Relaxed surfaces of Be2Ag11Al11Te24 (C2)

Miller indices refer to the conventional cell with roughly a = 19.7 Å, b = 12.0 Å, c = 12.5 Å, beta = 108.4°. A slab's termination, or an adsorbate's site, needn't be the most stable one. Unless it was free, the lattice is the bulk crystal's, which may come from another functional.

A (20-1) slab (22 Ag, 22 Al, 4 Be and 48 Te atoms), relaxed in r2SCAN with the first 48 atoms held:
96
Lattice="12.0871 0 0 -6.0436 13.3738 0 0 0 30.337" pbc="T T F"
Te 4.642 2.357 11.692
Te -1.464 6.645 11.727
Te 4.503 10.943 11.693
Al 6.089 0.082 11.791
Al -0.002 4.468 11.791
Be 6.03 4.468 11.791
Al 6.089 8.855 11.79
Ag 0.04 9.052 11.769
Ag 6.083 13.257 11.812
Te 10.623 2.291 11.854
Te 4.642 6.579 11.889
Te -1.541 11.367 11.888
Te 7.58 0.093 13.925
Te 7.426 4.348 13.911
Te 1.499 4.509 13.941
Te 7.57 9.023 13.937
Ag 3.017 2.147 13.987
Al 9.109 2.218 13.994
Al 3.009 6.629 14.03
Ag 9.01 6.645 13.986
Al -3.072 11.234 14.031
Ag 3.074 11.137 14.083
Te 1.528 8.809 14.155
Te -4.642 13.292 14.228
Te 10.615 2.033 16.109
Ag 6.047 0.015 16.245
Be 12.054 0.015 16.245
Al 6.004 4.508 16.209
Te 4.508 6.655 16.172
Ag 5.989 9.023 16.228
Te -1.51 11.058 16.156
Te 4.533 2.347 16.335
Ag -0.055 4.381 16.262
Te -1.536 6.749 16.318
Al -0.039 8.897 16.281
Te 4.572 11.371 16.381
Te 1.402 0.113 18.263
Te 7.571 4.595 18.335
Ag 9.118 2.267 18.408
Al 2.971 2.17 18.459
Al -3.035 6.776 18.46
Ag 2.966 6.759 18.505
Te 7.542 8.896 18.549
Al 3.066 11.186 18.497
Ag -3.026 11.257 18.504
Te 1.526 4.382 18.554
Te 1.382 9.056 18.579
Te 1.537 13.311 18.566
Te 4.58 6.601 6.742
Te 10.482 2.138 6.819
Te -1.406 10.773 6.805
Te 4.452 2.327 7.392
Te -1.666 6.883 7.411
Te 4.404 11.302 7.388
Be -0.473 8.975 7.941
Ag -0.548 13.054 7.941
Al 11.543 0.207 8.019
Ag -0.644 4.392 7.969
Al 5.416 4.648 8.05
Ag 5.546 8.811 7.979
Ag 3.358 6.657 9.227
Ag -2.579 11.13 9.223
Ag 9.344 2.228 9.324
Te 1.487 8.849 9.392
Te 1.603 0.012 9.494
Al 2.983 2.269 9.529
Al 2.923 11.028 9.53
Al -3.017 6.72 9.579
Te 1.545 4.45 9.668
Te 7.652 8.927 9.727
Te 1.578 13.317 9.691
Te 7.456 4.523 9.76
Te 4.583 2.112 20.556
Te -1.396 6.785 20.55
Te 4.65 11.129 20.609
Al 0.012 4.479 20.691
Be 0 8.904 20.661
Al 6.036 8.904 20.703
Al 0.031 13.323 20.702
Te 10.669 2.261 20.784
Te 4.716 6.605 20.758
Te -1.41 11.048 20.777
Ag 6.498 4.23 20.95
Ag -5.457 13.288 20.919
Al 2.534 6.766 22.073
Al 8.54 2.465 22.24
Ag 2.489 2.089 22.311
Ag 2.5 11.178 22.275
Al -3.551 11.272 22.282
Ag 8.637 6.617 22.356
Te 1.188 8.822 22.771
Te 7.387 0.216 22.95
Te 1.396 4.603 22.917
Te 7.398 9.04 22.941
Te 7.566 4.412 23.489
Te -4.511 13.232 23.514

A (20-1) slab (22 Ag, 22 Al, 4 Be and 48 Te atoms), relaxed in r2SCAN with the first 48 atoms held:
96
Lattice="12.0871 0 0 -6.0436 13.3738 0 0 0 30.1966" pbc="T T F"
Te -1.472 10.939 11.617
Al 12.048 0.04 11.717
Te 10.551 2.187 11.68
Ag -0.055 4.555 11.736
Te 4.533 6.59 11.664
Te 4.508 2.281 11.826
Al 6.004 4.429 11.789
Be -0.033 8.921 11.753
Ag 6.047 8.921 11.753
Te 4.533 11.252 11.842
Ag -0.055 13.287 11.77
Te -1.472 6.903 11.889
Te 1.528 0.127 13.843
Te 1.402 9.018 13.771
Ag -2.969 11.173 13.916
Al 3.009 2.307 13.968
Ag 9.01 2.291 14.013
Al -2.978 6.718 14.005
Ag 3.017 6.789 14.012
Al 2.971 11.076 13.967
Te 1.499 4.427 14.057
Te 7.426 4.588 14.087
Te 7.58 8.843 14.074
Te 1.526 13.287 14.062
Te 4.642 2.357 16.109
Te -1.464 6.645 16.145
Te 4.503 10.943 16.11
Al 6.089 0.082 16.208
Al -0.002 4.468 16.208
Be 6.03 4.468 16.208
Al 6.089 8.855 16.207
Ag 0.04 9.052 16.187
Ag 6.083 13.257 16.229
Te 10.623 2.291 16.271
Te 4.642 6.579 16.306
Te -1.541 11.367 16.305
Te 7.58 0.093 18.342
Te 7.426 4.348 18.328
Ag 3.017 2.147 18.404
Al 9.109 2.218 18.411
Te 1.499 4.509 18.358
Al 3.009 6.629 18.448
Ag 9.01 6.645 18.403
Te 7.57 9.023 18.354
Al -3.072 11.234 18.448
Ag 3.074 11.137 18.5
Te 1.528 8.809 18.572
Te -4.642 13.292 18.645
Te 4.561 2.162 6.682
Te -1.574 6.308 6.728
Te 4.712 11.408 7.007
Te 4.355 6.997 7.333
Te -1.676 11.242 7.271
Te 10.617 2.057 7.464
Al 5.473 0.155 7.902
Ag 5.495 4.434 7.916
Ag -0.61 8.601 7.898
Al -0.428 4.474 8
Al 5.48 9.213 8.134
Be 5.706 13.299 8.054
Ag 3.474 2.127 9.201
Ag -2.456 6.483 9.333
Ag 3.256 10.89 9.33
Te 7.663 8.821 9.424
Te 1.514 13.28 9.425
Te 1.668 4.401 9.476
Al 2.951 6.731 9.541
Al -3.001 11.03 9.516
Al 8.966 2.111 9.591
Te -4.53 13.295 9.555
Te 7.62 4.376 9.693
Te 1.41 8.824 9.741
Te 10.659 2.09 20.483
Te 4.593 6.678 20.513
Te -1.467 11.089 20.525
Al 5.91 4.417 20.602
Be 12 -0.001 20.668
Te 4.552 2.176 20.748
Te -1.477 6.626 20.721
Al -0.067 8.865 20.699
Te 4.657 11.268 20.767
Ag 0.297 4.28 21.009
Ag 6.376 8.965 20.983
Ag 0.372 13.277 20.97
Ag 8.54 1.997 22.191
Al 2.388 2.359 22.23
Al 8.49 6.869 22.203
Al 2.534 11.327 22.234
Ag 2.491 6.565 22.279
Ag -3.628 11.077 22.252
Te 1.189 0.147 22.734
Te 7.408 4.553 22.711
Te 1.364 9.059 22.866
Te 1.507 4.357 23.478
Te 7.548 8.805 23.472
Te 1.472 13.233 23.49

A (310) slab (22 Ag, 22 Al, 4 Be and 48 Te atoms), relaxed in r2SCAN with the first 36 atoms held:
96
Lattice="12.5972 0 0 3.1424 20.4496 0 0 0 25.0259" pbc="T T F"
Ag 9.341 6.816 10.672
Ag 12.516 13.706 10.735
Be 12.597 0.012 10.763
Ag 3.224 6.841 10.829
Ag 6.398 13.563 10.805
Ag 9.441 20.446 10.755
Te 10.895 11.555 11.441
Te 14.155 18.57 11.371
Te 1.492 4.746 11.486
Te 4.539 11.544 11.459
Te 7.744 18.354 11.452
Te 7.657 4.807 11.578
Ag 9.403 2.724 12.078
Ag 9.504 16.28 12.103
Ag 3.129 16.39 12.126
Ag 3.194 2.642 12.235
Ag 6.236 9.434 12.158
Ag 12.611 9.516 12.234
Te 1.423 0.52 12.791
Te 11.014 7.348 12.904
Te 14.15 14.226 12.94
Te 7.884 0.547 12.973
Te 4.776 7.279 13.053
Te 7.951 14.169 13.061
Al 6.244 18.975 13.486
Be 6.299 5.387 13.567
Al 12.597 5.36 13.553
Al 9.496 12.111 13.576
Al 3.097 12.209 13.571
Al 12.642 19.027 13.569
Te 11.105 3.313 14.232
Te 4.941 3.424 14.229
Te 7.995 10.087 14.231
Te 11.201 16.914 14.232
Te 4.845 16.905 14.252
Te 1.585 10.145 14.455
Te 1.54 3.541 7.366
Te 10.977 10.346 7.4
Te 4.639 10.401 7.364
Te 7.867 17.199 7.446
Te 14.215 17.245 7.37
Te 8.015 3.581 7.54
Te 11.033 6.149 8.495
Te 4.738 6.218 8.483
Te 14.105 13.034 8.465
Te 7.979 13.276 8.511
Te 11.008 19.829 8.463
Al 2.658 15.317 8.637
Be 8.972 15.458 8.616
Al 2.646 1.746 8.747
Al 12.08 8.494 8.716
Al 5.785 8.556 8.658
Al 9.008 1.627 8.796
Te 4.576 19.878 8.832
Al 3.081 11.108 9.292
Al 9.387 11.243 9.26
Al 6.288 17.82 9.32
Al 12.564 17.871 9.266
Al 6.344 4.34 9.38
Al 12.644 4.258 9.35
Te 11.009 15.829 9.844
Te 4.817 2.19 9.983
Te 7.921 9.077 9.966
Te 4.781 15.72 10.012
Te 11.24 2.012 10.094
Te 1.63 8.983 10.052
Al 9.498 8.027 14.929
Al 6.33 1.322 15.011
Al 12.605 1.27 14.974
Al 3.234 7.969 15.086
Al 6.382 14.866 15.062
Al 12.787 14.96 15.061
Te 7.946 5.962 15.436
Te 7.955 19.579 15.406
Te 1.708 5.831 15.517
Te 4.824 12.734 15.512
Te 11.247 12.746 15.503
Te 14.293 19.569 15.539
Be 12.191 10.52 15.735
Ag 2.848 3.209 15.925
Ag 9.006 3.398 16.015
Ag 5.897 10.118 15.995
Ag 2.791 16.967 16.043
Ag 9.07 16.966 15.957
Ag 2.917 0.39 16.691
Ag 9.265 0.521 16.72
Ag 12.5 7.239 16.755
Ag 6.112 7.288 16.757
Ag 9.313 14.01 16.803
Ag 2.981 14.108 16.781
Te 10.742 9.139 17.02
Te 0.903 1.915 17.319
Te 7.172 1.917 17.397
Te 4.035 8.73 17.431
Te 7.273 15.525 17.41
Te 13.524 15.571 17.464

A (11-2) slab (22 Ag, 22 Al, 4 Be and 48 Te atoms), relaxed in r2SCAN with the first 36 atoms held:
96
Lattice="11.6561 0 0 -4.274 22.1204 0 0 0 25.0011" pbc="T T F"
Te 0.382 12.985 10.583
Te -1.114 20.294 10.741
Te 8.213 1.855 10.777
Te 6.731 9.12 10.798
Te 5.384 16.661 10.764
Te 1.609 5.488 10.855
Al 0.335 10.415 11.402
Al 5.365 14.132 11.441
Al 1.704 2.944 11.491
Be 6.807 6.736 11.483
Al -1.142 17.774 11.468
Al 3.969 21.469 11.53
Te 4.177 2.31 12.049
Te 9.131 6.068 12.025
Te 2.744 9.665 12.044
Te 7.836 13.378 11.997
Te 1.296 17.039 12.099
Te 6.524 20.894 12.215
Ag 9.298 3.428 12.826
Ag 7.801 10.696 12.786
Ag 2.769 7 12.893
Ag 1.213 14.351 12.905
Ag 6.408 18.185 12.875
Ag -0.224 21.788 12.903
Te 5.392 6.422 13.497
Te -1.213 10.153 13.504
Te -2.686 17.358 13.547
Te 0.158 2.456 13.647
Te 3.87 13.742 13.554
Te 2.398 21.094 13.59
Ag -1.372 7.428 14.149
Ag 5.11 3.786 14.218
Be 11.649 0.009 14.266
Ag 3.693 11.057 14.258
Ag 8.795 14.636 14.334
Ag 2.216 18.413 14.353
Te 5.534 1.649 7.618
Te 10.61 5.319 7.643
Te 4.028 8.871 7.597
Te 9.1 12.629 7.614
Te -3.872 20.107 7.654
Te 2.577 15.771 7.971
Ag 6.556 12.693 8.214
Ag 0.042 16.307 8.229
Ag 3.012 1.606 8.302
Ag 8.074 5.316 8.3
Ag 1.516 8.821 8.287
Ag 5.271 20.089 8.33
Ag 9.894 3.092 9.013
Ag 7.057 17.861 8.98
Ag 0.61 21.534 9.002
Ag 3.393 6.634 9.084
Ag 8.363 10.438 9.077
Be 2.223 13.806 9.283
Te 0.663 1.595 9.491
Te -0.8 8.968 9.512
Te -2.235 16.375 9.494
Te 2.959 19.949 9.543
Te 4.279 12.563 9.555
Te 5.836 5.349 9.673
Al -2.197 13.743 9.918
Al 5.806 2.741 9.967
Al -0.822 6.319 10.042
Al 4.352 9.817 9.973
Al -3.529 21.131 10.021
Al 2.927 17.334 10.096
Te 7.621 2.884 15.015
Te 1.051 6.435 15.029
Te 6.221 10.197 15.03
Te 4.737 17.523 15.01
Te -2.007 21.243 14.967
Te -0.312 13.955 15.116
Al 7.636 0.312 15.63
Al 6.231 7.587 15.679
Al -0.307 11.376 15.687
Al -1.76 18.549 15.716
Al 1.075 3.867 15.761
Al 4.671 14.918 15.802
Al 3.903 0.752 16.183
Al 6.266 19.113 16.247
Te 5.89 21.722 16.202
Al 2.551 8.068 16.34
Al 9.079 4.49 16.4
Al 7.655 11.819 16.399
Be 1.024 15.494 16.369
Te 3.504 3.248 16.518
Te 8.665 7.003 16.516
Te 2.076 10.587 16.516
Te 0.585 17.851 16.537
Te 7.115 14.32 16.576
Te 1.61 21.924 17.47
Te 4.555 7.218 17.626
Te -1.978 10.938 17.625
Te 2.885 14.709 17.577
Te -0.614 3.521 17.683
Te -3.465 18.341 17.661
